Relaxed structures from a DFT study of these cases:
- MoO2Cl2 adsorbed on a full inhibitor layer of ethanol (bound by EtOH → C2H5O* + ½ H2; 5.9 per nm²) on bare Mo(110)
- the reaction MoO2Cl2 → MoO2Cl* + Cl* at a full inhibitor layer of ethanol (bound by EtOH → C2H5O* + ½ H2; 5.9 per nm²) on bare Mo(110)
- the reaction MoO2Cl2 → MoOCl2* + O* at a full inhibitor layer of ethanol (bound by EtOH → C2H5O* + ½ H2; 5.9 per nm²) on bare Mo(110)
- the reaction MoO2Cl2 → MoO2Cl2* (between the inhibitors) at a full inhibitor layer of ethanol (bound by EtOH → C2H5O* + ½ H2; 5.9 per nm²) on bare Mo(110)
- the reaction [C2H5O]* + MoO2Cl2 → Cl* + [C2H5O]MoO2Cl* at a full inhibitor layer of ethanol (bound by EtOH → C2H5O* + ½ H2; 5.9 per nm²) on bare Mo(110)
- MoO2Cl2 adsorbed on a full inhibitor layer of ethanol (bound by EtOH → C2H5O* + ½ H2; 5.9 per nm²), less one molecule per cell, on bare Mo(110)
- the reaction MoO2Cl2 → MoO2Cl* + Cl* at a full inhibitor layer of ethanol (bound by EtOH → C2H5O* + ½ H2; 5.9 per nm²), less one molecule per cell, on bare Mo(110)

They can include metastable forms and reference structures, such as a clean host or a free molecule. Learned potentials proposed many of the starting structures, and made any amorphous part.

A slab (C18Cl2H45Mo89O11, net moment 0.7 μB), relaxed in r2SCAN+rVV10 with the first 44 atoms held:
165
Lattice="12.9631 0 0 -6.1003 11.8623 0 0 0 27.5" pbc="T T F"
Mo 6.482 0 6
Mo 9.15 0.539 6
Mo 11.819 1.078 6
Mo 1.525 1.618 6
Mo 4.194 2.157 6
Mo 6.863 2.696 6
Mo 9.532 3.235 6
Mo -0.762 3.774 6
Mo 1.906 4.314 6
Mo 4.575 4.853 6
Mo 7.244 5.392 6
Mo -3.05 5.931 6
Mo -0.381 6.47 6
Mo 2.288 7.01 6
Mo 4.957 7.549 6
Mo 7.625 8.088 6
Mo -2.669 8.627 6
Mo 0 9.166 6
Mo 2.669 9.706 6
Mo 5.338 10.245 6
Mo -4.957 10.784 6
Mo -2.288 11.323 6
Mo 0 0 8.223
Mo 2.669 0.539 8.223
Mo 5.338 1.078 8.223
Mo 8.007 1.618 8.223
Mo 10.676 2.157 8.223
Mo 0.381 2.696 8.223
Mo 3.05 3.235 8.223
Mo 5.719 3.774 8.223
Mo 8.388 4.314 8.223
Mo -1.906 4.853 8.223
Mo 0.763 5.392 8.223
Mo 3.431 5.931 8.223
Mo 6.1 6.47 8.223
Mo 8.769 7.01 8.223
Mo -1.525 7.549 8.223
Mo 1.144 8.088 8.223
Mo 3.813 8.627 8.223
Mo 6.482 9.166 8.223
Mo -3.813 9.706 8.223
Mo -1.144 10.245 8.223
Mo 1.525 10.784 8.223
Mo 4.194 11.323 8.223
Mo 9.158 0.542 10.435
Mo 11.818 1.05 10.429
Mo 1.514 1.607 10.417
Mo 6.892 2.67 10.431
Mo 9.55 3.224 10.43
Mo -0.758 3.786 10.443
Mo 1.887 4.353 10.427
Mo 4.559 4.86 10.41
Mo 9.888 5.915 10.446
Mo 2.669 9.712 10.43
Mo 4.203 2.148 10.46
Mo 7.252 5.391 10.508
Mo -0.391 6.476 10.501
Mo 2.254 7.01 10.47
Mo 4.945 7.53 10.512
Mo 7.595 8.065 10.533
Mo -2.673 8.637 10.454
Mo 0.004 9.159 10.504
Mo 5.326 10.234 10.47
Mo -4.964 10.776 10.455
Mo -2.277 11.34 10.457
Mo 0.37 11.828 10.459
Mo 0.298 2.641 12.502
Mo -3.763 9.739 12.549
Mo 0.063 0.037 12.612
Mo 2.651 0.425 12.626
Mo 7.971 1.559 12.561
Mo 10.6 2.194 12.573
Mo 2.915 3.227 12.557
Mo 5.684 3.74 12.578
Mo -1.916 4.774 12.623
Mo -1.631 7.505 12.575
Mo 3.81 8.514 12.611
Mo 1.629 10.846 12.561
Mo 4.243 11.229 12.583
Mo 5.376 1.124 12.7
Mo 8.448 4.371 12.676
Mo 3.353 5.842 12.744
Mo 8.813 7.013 12.71
Mo 1.213 8.185 12.661
Mo 6.465 9.196 12.739
Mo -1.206 10.296 12.742
Mo 0.641 5.416 12.8
Mo 5.882 6.314 12.846
O 0.014 7.136 14.023
O 8.174 8.672 14.038
O 8.999 2.5 14.148
O 7.737 5.856 14.111
O 0.544 9.868 14.095
O 4.216 0.12 14.18
O 5.671 2.584 14.216
O 5.384 8.04 14.178
O 5.805 11.058 14.211
O -0.637 4.686 14.397
O 3.01 2.981 14.483
H 0.287 2.801 14.633
Mo 4.437 4.142 14.747
H -1.442 2.928 15.066
C -0.489 3.472 15.096
Cl 2.646 5.801 15.126
H 11.566 0.945 15.21
H 3.626 8.182 15.207
H -1.071 8.358 15.228
H 9.108 0.822 15.287
H -1.473 6.636 15.306
C -0.652 7.351 15.285
H 2.782 10.539 15.277
C 4.684 8.372 15.405
C 8.113 9.117 15.401
H -5.147 10.162 15.351
C 0.67 10.399 15.431
H 0.447 11.467 15.363
C 5.442 11.738 15.431
C 9.014 1.894 15.461
H 9.477 4.354 15.542
C 7.801 5.708 15.54
C 4.153 0.383 15.607
H 4.813 9.441 15.555
H -2.759 9.507 15.627
H 4.407 11.471 15.642
H 2.258 1.411 15.687
H 4.735 1.283 15.808
H 6.891 1.842 15.833
H 7.041 4.974 15.817
H -3.052 6.033 15.799
H -3.929 11.507 15.814
H 7.31 8.567 15.886
H 9.921 2.239 15.973
C 9.162 5.279 16.023
H 7.514 6.659 15.986
C 2.043 10.221 16.018
C 2.74 0.525 16.099
C -3.553 8.969 16.149
H -0.086 9.921 16.061
H -1.48 11.403 16.115
C 7.809 2.157 16.322
H -3.261 7.926 16.252
H 2.26 9.19 16.284
H 5.108 6.521 16.447
C -0.047 3.648 16.534
C 0.178 7.193 16.534
H 1.07 7.811 16.516
H 7.692 3.203 16.587
H 0.954 4.075 16.585
C 5.074 7.591 16.635
H -5.687 11.812 16.602
H 0.479 6.164 16.69
C 6.251 11.463 16.68
H 2.138 10.839 16.915
H -0.023 2.67 17.023
H 6.244 10.41 16.965
Cl 5.01 4.029 17.085
H -0.752 4.286 17.072
H 9.13 5.124 17.105
H 6.023 7.904 17.074
H -3.666 9.398 17.148
H 2.748 0.602 17.19
H 7.931 1.596 17.255
H -0.441 7.508 17.38
H 4.3 7.751 17.391
H 11.874 0.16 17.49

A slab (C18Cl2H45Mo89O11), relaxed in r2SCAN+rVV10 with the first 44 atoms held:
165
Lattice="12.9631 0 0 -6.1003 11.8623 0 0 0 27.5" pbc="T T F"
Mo 6.482 0 6
Mo 9.15 0.539 6
Mo 11.819 1.078 6
Mo 1.525 1.618 6
Mo 4.194 2.157 6
Mo 6.863 2.696 6
Mo 9.532 3.235 6
Mo -0.762 3.774 6
Mo 1.906 4.314 6
Mo 4.575 4.853 6
Mo 7.244 5.392 6
Mo -3.05 5.931 6
Mo -0.381 6.47 6
Mo 2.288 7.01 6
Mo 4.957 7.549 6
Mo 7.625 8.088 6
Mo -2.669 8.627 6
Mo 0 9.166 6
Mo 2.669 9.706 6
Mo 5.338 10.245 6
Mo -4.957 10.784 6
Mo -2.288 11.323 6
Mo 0 0 8.223
Mo 2.669 0.539 8.223
Mo 5.338 1.078 8.223
Mo 8.007 1.618 8.223
Mo 10.676 2.157 8.223
Mo 0.381 2.696 8.223
Mo 3.05 3.235 8.223
Mo 5.719 3.774 8.223
Mo 8.388 4.314 8.223
Mo -1.906 4.853 8.223
Mo 0.763 5.392 8.223
Mo 3.431 5.931 8.223
Mo 6.1 6.47 8.223
Mo 8.769 7.01 8.223
Mo -1.525 7.549 8.223
Mo 1.144 8.088 8.223
Mo 3.813 8.627 8.223
Mo 6.482 9.166 8.223
Mo -3.813 9.706 8.223
Mo -1.144 10.245 8.223
Mo 1.525 10.784 8.223
Mo 4.194 11.323 8.223
Mo 11.827 1.065 10.425
Mo 1.527 1.592 10.382
Mo 4.168 2.178 10.414
Mo 9.527 3.218 10.447
Mo -0.753 3.768 10.442
Mo 1.902 4.317 10.438
Mo 9.914 5.919 10.434
Mo 2.653 9.693 10.427
Mo -2.284 11.312 10.41
Mo 9.161 0.538 10.467
Mo 6.859 2.687 10.495
Mo 4.572 4.882 10.467
Mo 7.255 5.384 10.489
Mo -0.373 6.472 10.498
Mo 2.277 7.002 10.457
Mo 4.944 7.544 10.451
Mo 7.612 8.058 10.495
Mo -2.664 8.624 10.454
Mo 0.012 9.161 10.527
Mo 5.317 10.232 10.465
Mo -4.983 10.746 10.452
Mo 0.397 11.855 10.519
Mo 2.975 3.184 12.489
Mo -3.726 9.775 12.548
Mo 0.036 0.087 12.573
Mo 2.523 0.505 12.564
Mo 5.141 1.025 12.629
Mo 10.691 2.182 12.61
Mo 0.293 2.701 12.584
Mo 5.674 3.68 12.643
Mo -1.976 4.747 12.609
Mo -1.605 7.447 12.591
Mo 3.827 8.531 12.57
Mo 4.265 11.154 12.57
Mo 8.415 4.474 12.659
Mo 0.796 5.435 12.714
Mo 3.407 5.855 12.685
Mo 6.066 6.498 12.687
Mo 8.789 7.091 12.712
Mo 1.16 8.125 12.718
Mo 1.561 10.822 12.676
Mo 8.175 1.609 12.814
Mo 6.49 9.185 12.767
Mo -1.248 10.242 12.765
O 7.295 3.304 13.935
O 7.64 5.958 14.115
O -0.034 6.962 14.072
O 4.455 7.071 14.111
O 8.227 8.742 14.103
O 0.461 9.681 14.098
O 5.855 10.95 14.121
O -0.182 4.077 14.159
O 7.73 0.215 14.3
O 9.721 1.889 14.402
O 4.827 0.05 14.632
Mo 6.366 1.571 14.581
Cl 3.893 4.144 14.578
H -3.312 11.786 14.912
H 11.443 0.735 15.182
H 1.437 2.166 15.316
H -2.274 9.143 15.285
C 3.672 0.368 15.422
H 3.544 1.455 15.444
H -0.969 2.665 15.394
H -1.088 5.882 15.425
C -0.356 6.692 15.446
H -2.877 7.488 15.39
C 5.528 11.548 15.393
C -0.249 3.482 15.476
C 7.376 5.75 15.521
C 4.343 7.059 15.541
C -4.398 8.969 15.48
C 0.568 9.842 15.533
C 9.509 2.63 15.596
H 8.506 3.054 15.577
H 10.199 3.476 15.625
H 6.752 4.856 15.583
H 2.407 8.768 15.585
H 5.994 8.406 15.745
H -4.5 10.034 15.67
H 2.585 10.522 15.69
H 4.58 11.12 15.729
H 9.48 5.371 15.758
H 1.509 5.671 15.755
H 3.284 6.999 15.787
C -3.006 8.498 15.779
H 4.43 9.183 15.813
H 0.187 10.827 15.786
H 4.812 6.149 15.916
H 6.791 6.602 15.858
H -0.866 7.559 15.85
C 1.05 2.924 16.001
H -0.094 9.11 15.991
C 1.981 9.675 16.01
H 1.819 3.679 16.143
C 4.976 8.295 16.117
H 7.845 8.433 16.105
H -5.425 11.81 16.105
H -0.663 4.214 16.173
C 0.845 6.351 16.289
C 8.616 5.597 16.386
C 6.583 11.415 16.46
H 1.401 7.245 16.561
Cl 5.905 2.547 16.745
H 9.03 0.881 16.755
C 9.636 1.784 16.849
H 6.713 10.39 16.8
C -2.325 11.702 16.837
H -2.826 8.494 16.858
H -2.183 10.624 16.857
H 0.849 2.452 16.968
H 8.832 6.497 16.958
H 10.666 1.5 17.067
H 8.479 4.772 17.086
H 2.006 9.606 17.101
H 0.525 5.865 17.215
H 5.001 8.247 17.209
H 12.378 0.15 17.323
H 2.857 0.08 17.38
H 4.605 0.321 17.354
H 9.253 2.354 17.699

A slab (C18H45Mo88O9), relaxed in r2SCAN+rVV10 with the first 44 atoms held:
160
Lattice="12.9631 0 0 -6.1003 11.8623 0 0 0 25" pbc="T T F"
Mo 6.482 0 6
Mo 9.15 0.539 6
Mo 11.819 1.078 6
Mo 1.525 1.618 6
Mo 4.194 2.157 6
Mo 6.863 2.696 6
Mo 9.532 3.235 6
Mo -0.762 3.774 6
Mo 1.906 4.314 6
Mo 4.575 4.853 6
Mo 7.244 5.392 6
Mo -3.05 5.931 6
Mo -0.381 6.47 6
Mo 2.288 7.01 6
Mo 4.957 7.549 6
Mo 7.625 8.088 6
Mo -2.669 8.627 6
Mo 0 9.166 6
Mo 2.669 9.706 6
Mo 5.338 10.245 6
Mo -4.957 10.784 6
Mo -2.288 11.323 6
Mo 0 0 8.223
Mo 2.669 0.539 8.223
Mo 5.338 1.078 8.223
Mo 8.007 1.618 8.223
Mo 10.676 2.157 8.223
Mo 0.381 2.696 8.223
Mo 3.05 3.235 8.223
Mo 5.719 3.774 8.223
Mo 8.388 4.314 8.223
Mo -1.906 4.853 8.223
Mo 0.763 5.392 8.223
Mo 3.431 5.931 8.223
Mo 6.1 6.47 8.223
Mo 8.769 7.01 8.223
Mo -1.525 7.549 8.223
Mo 1.144 8.088 8.223
Mo 3.813 8.627 8.223
Mo 6.482 9.166 8.223
Mo -3.813 9.706 8.223
Mo -1.144 10.245 8.223
Mo 1.525 10.784 8.223
Mo 4.194 11.323 8.223
Mo 9.161 0.554 10.435
Mo 1.525 1.598 10.411
Mo 6.867 2.698 10.441
Mo 9.532 3.206 10.425
Mo 1.889 4.287 10.449
Mo 4.578 4.859 10.447
Mo 9.901 5.918 10.421
Mo 2.258 6.983 10.431
Mo 2.665 9.699 10.445
Mo -2.282 11.334 10.444
Mo 11.83 1.057 10.454
Mo 4.186 2.156 10.457
Mo -0.761 3.758 10.462
Mo 7.253 5.391 10.497
Mo -0.386 6.461 10.495
Mo 4.965 7.547 10.479
Mo 7.601 8.064 10.533
Mo -2.676 8.628 10.451
Mo -0.004 9.148 10.496
Mo 5.334 10.243 10.475
Mo -4.975 10.766 10.473
Mo 0.375 11.856 10.471
Mo 2.996 3.257 12.549
Mo 3.729 8.538 12.539
Mo 0.062 0.067 12.607
Mo 2.638 0.48 12.616
Mo 5.389 1.18 12.622
Mo 10.558 2.139 12.604
Mo 0.287 2.693 12.621
Mo 5.602 3.74 12.591
Mo 8.374 4.349 12.58
Mo -1.978 4.752 12.587
Mo 3.369 5.897 12.565
Mo -1.616 7.453 12.606
Mo -3.755 9.727 12.555
Mo 1.628 10.856 12.566
Mo 4.226 11.211 12.608
Mo 7.934 1.583 12.659
Mo 0.742 5.439 12.727
Mo 8.832 7.029 12.714
Mo 1.138 8.145 12.683
Mo -1.239 10.27 12.722
Mo 5.927 6.439 12.771
Mo 6.453 9.153 12.838
O 7.712 5.779 14.043
O 4.306 0.144 14.119
O -0.436 4.191 14.088
O -0.022 7.034 14.068
O 8.255 8.687 14.101
O 0.523 9.835 14.072
O 5.82 10.974 14.199
O 9.181 2.208 14.297
O 5.804 7.802 14.407
H 3.743 7.864 14.728
H 9.188 0.432 15.328
H 11.747 0.829 15.285
C 4.711 8 15.277
H 0.692 11.446 15.304
H 0.578 2.131 15.381
H -1.647 3.224 15.406
C -0.721 3.808 15.444
H 2.793 10.1 15.42
C 0.68 10.358 15.405
C 6.076 11.695 15.419
C 4.213 0.306 15.542
H 2.245 1.127 15.504
C 9.126 1.511 15.534
H 3.527 2.344 15.514
H 9.279 4.113 15.515
C 7.747 5.617 15.468
H 9.886 5.761 15.547
C -0.084 7.091 15.495
H -2.473 9.016 15.492
C -4.614 9.083 15.476
H -4.71 10.173 15.495
H -5.802 11.829 15.51
H 6.993 1.732 15.647
H 4.739 9.025 15.643
H 6.948 4.914 15.731
H 1.236 5.426 15.828
H -1 6.578 15.802
H 2.039 6.969 15.758
H -0.194 8.136 15.785
H 5.201 0.55 15.935
C 3.224 1.373 15.918
C 9.094 5.108 15.92
H 7.509 6.584 15.911
C 0.384 2.979 16.039
H -0.921 4.703 16.036
H 4.638 5.99 16.048
H 7.491 8.649 15.998
H -0.205 10.081 15.989
H -2.195 11.202 15.958
H 10.005 1.785 16.135
H 1.318 3.529 16.143
C 1.141 6.47 16.116
C -3.309 8.672 16.112
C 1.946 9.901 16.08
H -3.233 7.592 16.215
C 7.862 1.838 16.304
H 1.934 8.84 16.318
C 4.721 7.014 16.426
H 4.458 10.92 16.638
H 7.871 2.862 16.676
C 5.538 11.063 16.683
H 6.014 10.108 16.905
H 3.142 1.449 17.007
H 0.084 2.604 17.023
H 9.141 5.069 17.013
H 5.645 7.104 17.003
H 2.08 10.46 17.011
H 3.883 7.209 17.099
H -3.228 9.122 17.107
H 7.755 1.164 17.159
H 1.098 6.54 17.207
H 5.75 11.743 17.513

A slab (C18Cl2H45Mo89O11), relaxed in r2SCAN+rVV10 with the first 44 atoms held:
165
Lattice="12.9631 0 0 -6.1003 11.8623 0 0 0 27.5" pbc="T T F"
Mo 6.482 0 6
Mo 9.15 0.539 6
Mo 11.819 1.078 6
Mo 1.525 1.618 6
Mo 4.194 2.157 6
Mo 6.863 2.696 6
Mo 9.532 3.235 6
Mo -0.762 3.774 6
Mo 1.906 4.314 6
Mo 4.575 4.853 6
Mo 7.244 5.392 6
Mo -3.05 5.931 6
Mo -0.381 6.47 6
Mo 2.288 7.01 6
Mo 4.957 7.549 6
Mo 7.625 8.088 6
Mo -2.669 8.627 6
Mo 0 9.166 6
Mo 2.669 9.706 6
Mo 5.338 10.245 6
Mo -4.957 10.784 6
Mo -2.288 11.323 6
Mo 0 0 8.223
Mo 2.669 0.539 8.223
Mo 5.338 1.078 8.223
Mo 8.007 1.618 8.223
Mo 10.676 2.157 8.223
Mo 0.381 2.696 8.223
Mo 3.05 3.235 8.223
Mo 5.719 3.774 8.223
Mo 8.388 4.314 8.223
Mo -1.906 4.853 8.223
Mo 0.763 5.392 8.223
Mo 3.431 5.931 8.223
Mo 6.1 6.47 8.223
Mo 8.769 7.01 8.223
Mo -1.525 7.549 8.223
Mo 1.144 8.088 8.223
Mo 3.813 8.627 8.223
Mo 6.482 9.166 8.223
Mo -3.813 9.706 8.223
Mo -1.144 10.245 8.223
Mo 1.525 10.784 8.223
Mo 4.194 11.323 8.223
Mo 9.166 0.543 10.432
Mo 11.826 1.067 10.447
Mo 1.514 1.618 10.408
Mo 6.894 2.66 10.413
Mo 9.546 3.235 10.423
Mo -0.783 3.805 10.415
Mo 4.542 4.843 10.409
Mo 9.874 5.926 10.438
Mo 2.676 9.709 10.429
Mo -2.26 11.314 10.435
Mo 4.183 2.14 10.493
Mo 1.873 4.325 10.483
Mo 7.254 5.406 10.501
Mo -0.394 6.481 10.501
Mo 2.237 7.001 10.469
Mo 4.949 7.538 10.503
Mo 7.588 8.071 10.532
Mo -2.67 8.632 10.453
Mo 0.01 9.154 10.504
Mo 5.338 10.248 10.476
Mo -4.953 10.782 10.466
Mo 0.37 11.827 10.458
Mo 5.721 3.754 12.49
Mo 0.117 0.061 12.615
Mo 7.969 1.558 12.554
Mo 10.586 2.217 12.56
Mo 0.201 2.745 12.552
Mo -1.941 4.802 12.626
Mo 3.354 5.856 12.639
Mo -1.637 7.496 12.579
Mo 3.805 8.515 12.613
Mo -3.77 9.7 12.551
Mo 1.643 10.851 12.552
Mo 4.259 11.225 12.577
Mo 2.77 0.334 12.672
Mo 5.372 1.148 12.713
Mo 2.851 3.084 12.676
Mo 8.464 4.361 12.689
Mo 8.798 7.013 12.717
Mo 1.203 8.203 12.66
Mo 5.873 6.309 12.826
Mo 6.466 9.226 12.755
Mo -1.199 10.31 12.758
Mo 0.628 5.389 12.883
O 1.503 1.665 13.671
O -0.04 7.188 14.033
O 7.69 5.845 14.098
O 8.146 8.681 14.07
O 0.589 9.876 14.099
O 4.339 0.059 14.227
O 8.95 2.519 14.164
O 5.641 2.616 14.184
O 5.39 8.022 14.165
O 5.771 11.132 14.204
O -0.762 4.748 14.431
Mo 4.26 4.081 14.461
Cl 2.363 5.591 14.948
H 11.168 0.979 15.038
H 0.082 2.927 15.004
H 3.597 8.165 15.141
H 11.299 3.097 15.228
H 2.867 10.574 15.206
H 8.955 0.848 15.325
C -0.711 3.631 15.308
C -0.62 7.438 15.332
H -1.076 8.427 15.263
H -5.131 10.238 15.327
H 0.515 11.497 15.336
C 4.662 8.283 15.387
C 8.075 9.18 15.417
C 0.755 10.436 15.421
C 5.401 11.859 15.387
C 8.907 1.925 15.486
C 7.734 5.744 15.53
H -1.41 6.699 15.453
H 9.393 4.37 15.63
H 4.837 9.329 15.644
C 4.298 0.286 15.662
H 2.578 1.582 15.75
H -3.117 6.06 15.684
H -2.792 9.495 15.654
H 6.779 2.109 15.791
H 6.963 5.024 15.823
H 4.541 11.356 15.835
H -3.872 11.71 15.83
H 5.001 1.086 15.895
H 7.455 6.717 15.931
H 7.236 8.686 15.91
H 0.452 0.749 16.024
H 9.82 2.226 16.014
C 9.1 5.342 16.021
C 2.146 10.303 15.982
C 2.921 0.626 16.14
H 0.028 9.961 16.083
H -1.474 11.228 16.144
H 4.963 6.319 16.245
C -3.608 9.003 16.187
C 7.706 2.258 16.335
H 1.251 7.906 16.293
H -3.355 7.954 16.327
H 2.381 9.303 16.331
C 12.569 0.199 16.431
C 0.329 7.376 16.505
C 4.975 7.367 16.545
H 7.713 3.281 16.702
Cl 4.36 3.66 16.849
C -0.462 4.019 16.751
H 0.583 6.36 16.779
H 2.251 10.989 16.827
H 0.564 4.356 16.897
H 6.816 11.127 16.875
H 5.93 7.589 17.022
H -1.154 4.801 17.069
H 9.106 5.303 17.114
H 2.924 0.687 17.231
H 12.134 0.797 17.236
H 7.719 1.601 17.211
H -3.713 9.471 17.17
H 4.193 7.491 17.3
H -0.616 3.146 17.391
H -0.157 7.853 17.363

A slab (C18H45Mo88O9), relaxed in r2SCAN+rVV10 with the first 44 atoms held:
160
Lattice="12.9631 0 0 -6.1003 11.8623 0 0 0 25" pbc="T T F"
Mo 6.482 0 6
Mo 9.15 0.539 6
Mo 11.819 1.078 6
Mo 1.525 1.618 6
Mo 4.194 2.157 6
Mo 6.863 2.696 6
Mo 9.532 3.235 6
Mo -0.762 3.774 6
Mo 1.906 4.314 6
Mo 4.575 4.853 6
Mo 7.244 5.392 6
Mo -3.05 5.931 6
Mo -0.381 6.47 6
Mo 2.288 7.01 6
Mo 4.957 7.549 6
Mo 7.625 8.088 6
Mo -2.669 8.627 6
Mo 0 9.166 6
Mo 2.669 9.706 6
Mo 5.338 10.245 6
Mo -4.957 10.784 6
Mo -2.288 11.323 6
Mo 0 0 8.223
Mo 2.669 0.539 8.223
Mo 5.338 1.078 8.223
Mo 8.007 1.618 8.223
Mo 10.676 2.157 8.223
Mo 0.381 2.696 8.223
Mo 3.05 3.235 8.223
Mo 5.719 3.774 8.223
Mo 8.388 4.314 8.223
Mo -1.906 4.853 8.223
Mo 0.763 5.392 8.223
Mo 3.431 5.931 8.223
Mo 6.1 6.47 8.223
Mo 8.769 7.01 8.223
Mo -1.525 7.549 8.223
Mo 1.144 8.088 8.223
Mo 3.813 8.627 8.223
Mo 6.482 9.166 8.223
Mo -3.813 9.706 8.223
Mo -1.144 10.245 8.223
Mo 1.525 10.784 8.223
Mo 4.194 11.323 8.223
Mo 9.148 0.536 10.437
Mo 1.534 1.605 10.446
Mo 4.195 2.17 10.445
Mo 9.528 3.213 10.434
Mo 4.575 4.883 10.449
Mo -2.69 8.617 10.419
Mo -4.965 10.769 10.435
Mo 6.504 -0.001 10.469
Mo 11.821 1.078 10.454
Mo 6.875 2.702 10.463
Mo -0.742 3.787 10.467
Mo 1.903 4.307 10.463
Mo 7.275 5.416 10.476
Mo 9.899 5.912 10.462
Mo -0.385 6.482 10.464
Mo 2.258 6.989 10.471
Mo 4.956 7.559 10.486
Mo 7.62 8.064 10.497
Mo 0 9.158 10.467
Mo 2.684 9.712 10.462
Mo 5.331 10.241 10.467
Mo -2.261 11.338 10.46
Mo 10.704 2.112 12.546
Mo 5.711 3.751 12.488
Mo -1.975 4.803 12.522
Mo 0.07 0.083 12.573
Mo 2.604 0.495 12.573
Mo 8.013 1.677 12.633
Mo 3.141 3.215 12.596
Mo 3.436 5.866 12.642
Mo -1.536 7.509 12.613
Mo 1.195 8.109 12.567
Mo 3.743 8.608 12.591
Mo -3.779 9.76 12.57
Mo -1.205 10.186 12.569
Mo 1.478 10.871 12.623
Mo 4.191 11.336 12.602
Mo 5.374 1.114 12.748
Mo 0.326 2.723 12.658
Mo 6.028 6.445 12.734
Mo 8.81 7.078 12.696
Mo 6.493 9.228 12.684
Mo 8.426 4.307 12.766
Mo 0.83 5.333 12.792
O 3.551 1.598 14.102
O 7.739 5.9 14.113
O 0.056 7.042 14.053
O 4.786 9.757 14.053
O -0.17 11.302 14.091
O 8.293 8.717 14.182
O 8.365 2.857 14.387
O 0.575 3.939 14.423
O 4.594 6.516 14.354
H -1.398 4.335 14.926
H 6.891 1.689 15.213
H -3.115 9.62 15.188
H 1.972 1.422 15.392
C 3.065 1.355 15.431
H -0.951 1.928 15.384
C 7.459 2.6 15.449
C -0.445 4.017 15.403
H 5.15 4.82 15.395
C -4.073 9.138 15.428
H 6.71 3.403 15.505
H 3.448 5.225 15.454
C 4.452 5.665 15.488
C 7.843 5.995 15.538
H -3.012 6.418 15.522
C -0.03 7.338 15.451
H -0.311 8.392 15.539
C 4.524 9.701 15.46
C -0.278 11.163 15.516
H 2.083 7.609 15.641
H 3.507 9.313 15.586
H -5.209 10.946 15.562
H 3.994 11.774 15.57
H 3.323 0.325 15.701
H 1.397 9.836 15.652
H -1.056 10.419 15.727
H 9.556 4.719 15.754
H 7.5 6.995 15.817
H 5.487 0.257 15.928
H -0.842 6.74 15.875
H 5.212 8.975 15.899
H 1.795 11.531 15.927
H 7.152 5.272 15.978
C 9.252 5.735 16.012
H -3.845 8.25 16.023
H 5.668 11.45 16.011
C -0.67 2.699 16.109
H -0.171 4.785 16.135
H 1.529 6 16.098
C 1.28 7.062 16.143
C 1.046 10.761 16.114
C 4.651 11.068 16.088
H 3.247 3.349 16.195
C -4.965 10.081 16.188
C 3.621 2.35 16.421
H 4.713 2.374 16.393
H 7.073 9.592 16.493
H 0.238 2.378 16.627
H 8.966 1.669 16.666
C 8.179 2.418 16.771
H 11.489 2.8 16.844
C 4.644 6.392 16.803
H 5.627 6.858 16.868
H 3.889 7.166 16.938
H 8.636 3.345 17.118
H 9.316 5.867 17.096
H -4.454 10.433 17.089
H 4.367 11.028 17.144
H 1.232 7.373 17.19
H 0.953 10.61 17.194
H 3.304 2.083 17.433
H 7.475 2.076 17.535
H 4.551 5.678 17.627
